Relaxed crystal structures

ScZr3BN3 (Pm-3m), relaxed in r2SCAN:
{"group": "Pm-3m", "cell": {"a": 4.64}, "sites": [["Sc", "1a", 0, 0, 0], ["Zr", "3c", 0, 0.5, 0.5], ["B", "1b", 0.5, 0.5, 0.5], ["N", "3d", 0.5, 0, 0]]}
